Relaxed surfaces of LaCo2Si2 (I4/mmm)

Miller indices refer to the conventional cell with roughly a = 4.0 Å, c = 10.1 Å. A slab's termination, or an adsorbate's site, needn't be the most stable one. Unless it was free, the lattice is the bulk crystal's, which may come from another functional.

A (001) slab with H added as an adsorbate (8 Co, 1 H, 4 La and 8 Si atoms), relaxed in RPBE with the first 13 atoms held:
21
Lattice="5.6565 0 0 0 5.6565 0 0 0 25.9391" pbc="T T F"
La 0 0 6.881
Si 2.828 0 8.006
Si 0 2.828 8.006
Co 1.435 1.435 9.162
Co 4.222 1.435 9.162
Co 1.435 4.222 9.162
Co 4.222 4.222 9.162
Si 0 0 10.264
Si 2.828 2.828 10.357
La 2.828 0 11.72
La 0 2.828 11.72
Si 0 0 13.082
Si 2.828 2.828 13.175
Co 1.395 1.399 14.294
Co 4.262 1.399 14.294
Co 1.395 4.257 14.294
Co 4.262 4.257 14.294
Si 2.828 0 15.45
Si 0 2.828 15.401
La 2.828 2.828 16.597
H 0 2.828 17.026

A (001) slab with N added as an adsorbate (8 Co, 4 La, 1 N and 8 Si atoms), relaxed in RPBE with the first 13 atoms held:
21
Lattice="5.6565 0 0 0 5.6565 0 0 0 25.9391" pbc="T T F"
La 0 0 6.881
Si 2.828 0 8.006
Si 0 2.828 8.006
Co 1.435 1.435 9.162
Co 4.222 1.435 9.162
Co 1.435 4.222 9.162
Co 4.222 4.222 9.162
Si 0 0 10.264
Si 2.828 2.828 10.357
La 2.828 0 11.72
La 0 2.828 11.72
Si 0 0 13.082
Si 2.828 2.828 13.175
Co 1.409 4.261 14.234
Co 4.247 4.261 14.234
Co 1.435 1.366 14.265
Co 4.222 1.366 14.265
Si 0 2.8 15.27
Si 2.828 5.651 15.516
La 2.828 2.998 16.9
N 2.828 5.174 17.151

A (001) slab with N added as an adsorbate (8 Co, 4 La, 1 N and 8 Si atoms), relaxed in RPBE with the first 13 atoms held:
21
Lattice="5.6565 0 0 0 5.6565 0 0 0 25.9391" pbc="T T F"
La 0 0 6.881
Si 2.828 0 8.006
Si 0 2.828 8.006
Co 1.435 1.435 9.162
Co 4.222 1.435 9.162
Co 1.435 4.222 9.162
Co 4.222 4.222 9.162
Si 0 0 10.264
Si 2.828 2.828 10.357
La 2.828 0 11.72
La 0 2.828 11.72
Si 0 0 13.082
Si 2.828 2.828 13.175
Co 1.391 1.413 14.248
Co 4.265 1.413 14.248
Co 1.391 4.244 14.248
Co 4.265 4.244 14.248
Si 2.828 0 15.307
Si 0 2.828 15.492
La 2.828 2.828 16.829
N 0 2.828 17.176

A (001) slab (8 Co, 4 La and 8 Si atoms), relaxed in RPBE with the first 13 atoms held:
20
Lattice="5.6565 0 0 0 5.6565 0 0 0 25.9391" pbc="T T F"
La 0 0 6.881
Si 2.828 0 8.006
Si 0 2.828 8.006
Co 1.435 1.435 9.162
Co 4.222 1.435 9.162
Co 1.435 4.222 9.162
Co 4.222 4.222 9.162
Si 0 0 10.264
Si 2.828 2.828 10.357
La 2.828 0 11.72
La 0 2.828 11.72
Si 0 0 13.082
Si 2.828 2.828 13.175
Co 1.394 1.394 14.278
Co 4.263 1.394 14.278
Co 1.394 4.263 14.278
Co 4.263 4.263 14.278
Si 2.828 0 15.434
Si 0 2.828 15.434
La 2.828 2.828 16.558
